Relaxed structures: Fr2PtH4

In Fr2PtH4, every Pt atom was replaced by Ni or Pd. Each began in the structure of Fr2PtH4, and the atoms and the lattice relaxed within its symmetry.

Fr2PtH4 (I4/mmm), relaxed in PBEsol (VASP):
{"group": "I4/mmm", "cell": {"a": 6.23, "c": 8.746}, "sites": [["Fr", "4d", 0, 0.5, 0.25], ["H", "8h", 0.1876, 0.1876, 0], ["Pt", "2a", 0, 0, 0]]}

Fr2PtH4 (I4/mmm), relaxed in r2SCAN (VASP):
{"group": "I4/mmm", "cell": {"a": 6.332, "c": 8.91}, "sites": [["Fr", "4d", 0, 0.5, 0.25], ["H", "8h", 0.1844, 0.1844, 0], ["Pt", "2a", 0, 0, 0]]}

Fr2PtH4 (I4/mmm), relaxed in r2SCAN+rVV10 (VASP):
{"group": "I4/mmm", "cell": {"a": 6.219, "c": 8.889}, "sites": [["Fr", "4d", 0, 0.5, 0.25], ["H", "8h", 0.1878, 0.1878, 0], ["Pt", "2a", 0, 0, 0]]}

Fr2PtH4 (I4/mmm), relaxed in M06-SX (VASP):
{"group": "I4/mmm", "cell": {"a": 6.31, "c": 8.982}, "sites": [["Fr", "4d", 0, 0.5, 0.25], ["H", "8h", 0.1864, 0.1864, 0], ["Pt", "2a", 0, 0, 0]]}

Fr2NiH4 (I4/mmm), relaxed in PBEsol (VASP):
{"group": "I4/mmm", "cell": {"a": 6.166, "c": 8.469}, "sites": [["Fr", "4d", 0, 0.5, 0.25], ["H", "8h", 0.175, 0.175, 0], ["Ni", "2a", 0, 0, 0]]}

Fr2NiH4 (I4/mmm), relaxed in r2SCAN (VASP):
{"group": "I4/mmm", "cell": {"a": 6.279, "c": 8.616}, "sites": [["Fr", "4d", 0, 0.5, 0.25], ["H", "8h", 0.172, 0.172, 0], ["Ni", "2a", 0, 0, 0]]}

Fr2NiH4 (I4/mmm), relaxed in r2SCAN+rVV10 (VASP):
{"group": "I4/mmm", "cell": {"a": 6.18, "c": 8.577}, "sites": [["Fr", "4d", 0, 0.5, 0.25], ["H", "8h", 0.1746, 0.1746, 0], ["Ni", "2a", 0, 0, 0]]}

Fr2NiH4 (I4/mmm), relaxed in M06-SX (VASP):
{"group": "I4/mmm", "cell": {"a": 6.277, "c": 8.635}, "sites": [["Fr", "4d", 0, 0.5, 0.25], ["H", "8h", 0.1745, 0.1745, 0], ["Ni", "2a", 0, 0, 0]]}

Fr2PdH4 (I4/mmm), relaxed in PBEsol (VASP):
{"group": "I4/mmm", "cell": {"a": 6.33, "c": 8.635}, "sites": [["Fr", "4d", 0, 0.5, 0.25], ["H", "8h", 0.184, 0.184, 0], ["Pd", "2a", 0, 0, 0]]}

Fr2PdH4 (I4/mmm), relaxed in r2SCAN (VASP):
{"group": "I4/mmm", "cell": {"a": 6.438, "c": 8.798}, "sites": [["Fr", "4d", 0, 0.5, 0.25], ["H", "8h", 0.1812, 0.1812, 0], ["Pd", "2a", 0, 0, 0]]}

Fr2PdH4 (I4/mmm), relaxed in r2SCAN+rVV10 (VASP):
{"group": "I4/mmm", "cell": {"a": 6.325, "c": 8.763}, "sites": [["Fr", "4d", 0, 0.5, 0.25], ["H", "8h", 0.1844, 0.1844, 0], ["Pd", "2a", 0, 0, 0]]}

Fr2PdH4 (I4/mmm), relaxed in M06-SX (VASP):
{"group": "I4/mmm", "cell": {"a": 6.407, "c": 8.866}, "sites": [["Fr", "4d", 0, 0.5, 0.25], ["H", "8h", 0.1834, 0.1834, 0], ["Pd", "2a", 0, 0, 0]]}

Fr2NiH4 (I4/mmm), held on the lattice of Fr2PtH4, relaxed in HSE06 (VASP):
{"group": "I4/mmm", "cell": {"a": 6.411, "c": 8.84}, "sites": [["Fr", "4d", 0, 0.5, 0.25], ["H", "8h", 0.17, 0.17, 0], ["Ni", "2a", 0, 0, 0]]}

Fr2NiH4 (I4/mmm), held on the lattice of Fr2PtH4, relaxed in PBEsol (VASP):
{"group": "I4/mmm", "cell": {"a": 6.23, "c": 8.746}, "sites": [["Fr", "4d", 0, 0.5, 0.25], ["H", "8h", 0.1736, 0.1736, 0], ["Ni", "2a", 0, 0, 0]]}

Fr2NiH4 (I4/mmm), held on the lattice of Fr2PtH4, relaxed in r2SCAN (VASP):
{"group": "I4/mmm", "cell": {"a": 6.337, "c": 8.905}, "sites": [["Fr", "4d", 0, 0.5, 0.25], ["H", "8h", 0.1707, 0.1707, 0], ["Ni", "2a", 0, 0, 0]]}

Fr2NiH4 (I4/mmm), held on the lattice of Fr2PtH4, relaxed in r2SCAN+rVV10 (VASP):
{"group": "I4/mmm", "cell": {"a": 6.22, "c": 8.885}, "sites": [["Fr", "4d", 0, 0.5, 0.25], ["H", "8h", 0.1739, 0.1739, 0], ["Ni", "2a", 0, 0, 0]]}

Fr2NiH4 (I4/mmm), held on the lattice of Fr2PtH4, relaxed in M06-SX (VASP):
{"group": "I4/mmm", "cell": {"a": 6.31, "c": 8.981}, "sites": [["Fr", "4d", 0, 0.5, 0.25], ["H", "8h", 0.1741, 0.1741, 0], ["Ni", "2a", 0, 0, 0]]}
